Relaxed structures from a DFT study of C2 adsorbed on Co/Si-terminated CoSi(100)

They can include metastable forms and reference structures, such as a clean host or a free molecule. Learned potentials proposed many of the starting structures, and made any amorphous part.

A slab (C2Co48Si48), relaxed in rev-vdW-DF2 with the first 48 atoms held:
98
Lattice="12.4992 0 0 -3.1248 9.3744 0 0 0 22.5" pbc="T T F"
Co 0 2.219 6
Co 6.25 2.219 6
Co 3.125 5.344 6
Co 9.374 5.344 6
Co 0 8.469 6
Co 6.25 8.469 6
Si 0.983 0 6.055
Si 7.232 0 6.055
Si 4.107 3.125 6.055
Si 10.357 3.125 6.055
Si 0.983 6.25 6.055
Si 7.232 6.25 6.055
Si 4.687 0.58 6.874
Si 10.937 0.58 6.874
Co 2.468 1.562 6.929
Co 8.718 1.562 6.929
Si 1.562 3.704 6.874
Si 7.812 3.704 6.874
Co -0.657 4.687 6.929
Co 5.593 4.687 6.929
Si -1.562 6.829 6.874
Si 4.687 6.829 6.874
Co 2.468 7.812 6.929
Co 8.718 7.812 6.929
Co 4.687 2.468 8.21
Co 10.937 2.468 8.21
Co 1.562 5.593 8.21
Co 7.812 5.593 8.21
Co -1.562 8.718 8.21
Co 4.687 8.718 8.21
Si 0.58 1.562 8.264
Si 6.829 1.562 8.264
Si 3.704 4.687 8.264
Si 9.954 4.687 8.264
Si 0.58 7.812 8.264
Si 6.829 7.812 8.264
Co 5.344 0 9.139
Co 11.594 0 9.139
Si 3.125 0.983 9.084
Si 9.374 0.983 9.084
Co 2.219 3.125 9.139
Co 8.469 3.125 9.139
Si 0 4.107 9.084
Si 6.25 4.107 9.084
Co -0.906 6.25 9.139
Co 5.344 6.25 9.139
Si 3.125 7.232 9.084
Si 9.374 7.232 9.084
Co 0.015 2.213 10.424
Co 6.264 2.216 10.421
Co 3.14 5.337 10.428
Co 9.38 5.341 10.433
Co 0.011 8.462 10.423
Co 6.263 8.478 10.431
Si 0.982 0.001 10.492
Si 7.238 0 10.488
Si 4.104 3.121 10.485
Si 10.362 3.123 10.488
Si 0.987 6.247 10.49
Si 7.231 6.253 10.496
Si 4.696 0.547 11.299
Si 10.946 0.577 11.305
Co 2.487 1.538 11.312
Co 8.721 1.567 11.345
Si 1.569 3.694 11.303
Si 7.834 3.707 11.296
Co -0.628 4.659 11.3
Co 5.613 4.674 11.326
Si -1.553 6.82 11.301
Si 4.695 6.818 11.32
Co 2.489 7.778 11.312
Co 8.729 7.78 11.319
Co 4.688 2.437 12.605
Co 10.98 2.486 12.608
Co 1.611 5.619 12.613
Co -1.518 8.74 12.604
Co 4.725 8.736 12.609
Co 7.871 5.609 12.651
Si 6.874 1.489 12.834
Si 0.61 1.551 12.849
Si 3.713 4.699 12.828
Si 10.028 4.665 12.817
Si 0.608 7.796 12.837
Si 6.844 7.851 12.817
Co 2.21 3.078 13.409
Si 6.17 3.879 13.357
Co -0.909 6.199 13.408
Co 2.207 9.305 13.421
Co 8.461 9.325 13.41
Si 3.193 0.92 13.479
Si 9.466 0.958 13.511
Co 8.476 3.111 13.483
Si 0.097 4.072 13.478
Co 5.394 6.219 13.496
Si 3.233 7.192 13.491
Si 9.492 7.209 13.481
C 7.648 4.399 14.541
C 6.705 5.34 14.552

A slab (C2Co48Si48), relaxed in rev-vdW-DF2 with the first 48 atoms held:
98
Lattice="12.4992 0 0 -3.1248 9.3744 0 0 0 22.5" pbc="T T F"
Co 0 2.219 6
Co 6.25 2.219 6
Co 3.125 5.344 6
Co 9.374 5.344 6
Co 0 8.469 6
Co 6.25 8.469 6
Si 0.983 0 6.055
Si 7.232 0 6.055
Si 4.107 3.125 6.055
Si 10.357 3.125 6.055
Si 0.983 6.25 6.055
Si 7.232 6.25 6.055
Si 4.687 0.58 6.874
Si 10.937 0.58 6.874
Co 2.468 1.562 6.929
Co 8.718 1.562 6.929
Si 1.562 3.704 6.874
Si 7.812 3.704 6.874
Co -0.657 4.687 6.929
Co 5.593 4.687 6.929
Si -1.562 6.829 6.874
Si 4.687 6.829 6.874
Co 2.468 7.812 6.929
Co 8.718 7.812 6.929
Co 4.687 2.468 8.21
Co 10.937 2.468 8.21
Co 1.562 5.593 8.21
Co 7.812 5.593 8.21
Co -1.562 8.718 8.21
Co 4.687 8.718 8.21
Si 0.58 1.562 8.264
Si 6.829 1.562 8.264
Si 3.704 4.687 8.264
Si 9.954 4.687 8.264
Si 0.58 7.812 8.264
Si 6.829 7.812 8.264
Co 5.344 0 9.139
Co 11.594 0 9.139
Si 3.125 0.983 9.084
Si 9.374 0.983 9.084
Co 2.219 3.125 9.139
Co 8.469 3.125 9.139
Si 0 4.107 9.084
Si 6.25 4.107 9.084
Co -0.906 6.25 9.139
Co 5.344 6.25 9.139
Si 3.125 7.232 9.084
Si 9.374 7.232 9.084
Co 0.01 2.218 10.428
Co 6.262 2.209 10.438
Co 9.376 5.338 10.424
Co 3.13 5.352 10.435
Co 0.002 8.465 10.422
Co 6.271 8.456 10.408
Si 4.125 9.344 10.443
Si 0.982 0.005 10.495
Si 4.11 3.143 10.508
Si 10.36 3.131 10.489
Si 7.233 6.248 10.488
Si 0.977 6.253 10.506
Si 4.674 0.579 11.287
Si 10.949 0.576 11.297
Co 2.491 1.547 11.306
Co 8.774 1.541 11.272
Si 1.563 3.702 11.307
Si 7.795 3.709 11.329
Co -0.652 4.659 11.315
Co 5.598 4.677 11.338
Si -1.565 6.816 11.302
Si 4.68 6.817 11.296
Co 2.454 7.823 11.345
Co 8.733 7.787 11.31
Si 6.934 1.439 12.589
Co 4.762 2.462 12.644
Co 10.962 2.497 12.625
Co 1.6 5.616 12.63
Co 7.863 5.638 12.62
Co -1.52 8.741 12.615
Co 4.731 8.72 12.574
Si 0.597 1.568 12.847
Si 9.95 4.647 12.848
Si 6.86 7.831 12.829
Si 3.739 4.7 12.891
Si 0.598 7.795 12.866
Co 2.212 3.084 13.418
Co -0.933 6.193 13.402
Co 8.463 9.336 13.398
Si 9.47 0.939 13.479
Si 3.145 0.955 13.467
Co 8.377 3.038 13.466
Si 0.086 4.072 13.473
Co 5.273 6.333 13.453
Si 3.169 7.214 13.502
Si 9.467 7.202 13.477
Co 2.239 9.366 13.478
Si 6.302 4.405 13.624
C 6.474 2.653 14.195
C 5.859 1.469 14.376

A slab (C2Co48Si48), relaxed in rev-vdW-DF2 with the first 48 atoms held:
98
Lattice="12.4992 0 0 -3.1248 9.3744 0 0 0 22.5" pbc="T T F"
Co 0 2.219 6
Co 6.25 2.219 6
Co 3.125 5.344 6
Co 9.374 5.344 6
Co 0 8.469 6
Co 6.25 8.469 6
Si 0.983 0 6.055
Si 7.232 0 6.055
Si 4.107 3.125 6.055
Si 10.357 3.125 6.055
Si 0.983 6.25 6.055
Si 7.232 6.25 6.055
Si 4.687 0.58 6.874
Si 10.937 0.58 6.874
Co 2.468 1.562 6.929
Co 8.718 1.562 6.929
Si 1.562 3.704 6.874
Si 7.812 3.704 6.874
Co -0.657 4.687 6.929
Co 5.593 4.687 6.929
Si -1.562 6.829 6.874
Si 4.687 6.829 6.874
Co 2.468 7.812 6.929
Co 8.718 7.812 6.929
Co 4.687 2.468 8.21
Co 10.937 2.468 8.21
Co 1.562 5.593 8.21
Co 7.812 5.593 8.21
Co -1.562 8.718 8.21
Co 4.687 8.718 8.21
Si 0.58 1.562 8.264
Si 6.829 1.562 8.264
Si 3.704 4.687 8.264
Si 9.954 4.687 8.264
Si 0.58 7.812 8.264
Si 6.829 7.812 8.264
Co 5.344 0 9.139
Co 11.594 0 9.139
Si 3.125 0.983 9.084
Si 9.374 0.983 9.084
Co 2.219 3.125 9.139
Co 8.469 3.125 9.139
Si 0 4.107 9.084
Si 6.25 4.107 9.084
Co -0.906 6.25 9.139
Co 5.344 6.25 9.139
Si 3.125 7.232 9.084
Si 9.374 7.232 9.084
Co 0.012 2.212 10.426
Co 6.266 2.223 10.431
Co 3.126 5.337 10.419
Co 9.396 5.347 10.432
Co 0.015 8.46 10.425
Co 6.25 8.468 10.411
Si 7.226 0.007 10.481
Si 4.105 3.124 10.498
Si 10.36 3.128 10.495
Si 0.983 6.242 10.496
Si 7.239 6.243 10.499
Si -2.139 9.369 10.495
Si 4.691 0.567 11.303
Si 10.954 0.591 11.293
Co 2.483 1.528 11.313
Co 8.733 1.554 11.294
Si 1.573 3.685 11.303
Si 7.818 3.706 11.308
Co -0.633 4.653 11.317
Co 5.591 4.671 11.325
Si -1.536 6.819 11.293
Si 4.677 6.803 11.312
Co 2.486 7.782 11.315
Co 8.74 7.803 11.331
Co 4.73 2.48 12.615
Co 10.973 2.466 12.621
Co 1.62 5.603 12.615
Co 7.884 5.596 12.612
Co -1.512 8.731 12.621
Co 4.703 8.747 12.596
Si 6.802 7.896 12.657
Si 6.862 1.543 12.844
Si 0.616 7.793 12.842
Si 0.598 1.511 12.856
Si 3.748 4.676 12.869
Si 10.006 4.654 12.866
Co 2.209 3.062 13.403
Co 8.451 3.085 13.421
Co -0.879 6.184 13.408
Co 2.216 9.315 13.411
Si 3.219 0.936 13.472
Si 9.41 0.973 13.475
Si 0.101 4.046 13.466
Si 6.338 4.026 13.467
Co 5.437 6.218 13.494
Si 3.221 7.187 13.478
Si 9.576 7.168 13.514
Co 8.393 9.291 13.505
C 6.885 6.829 14.407
C 7.952 7.624 14.476
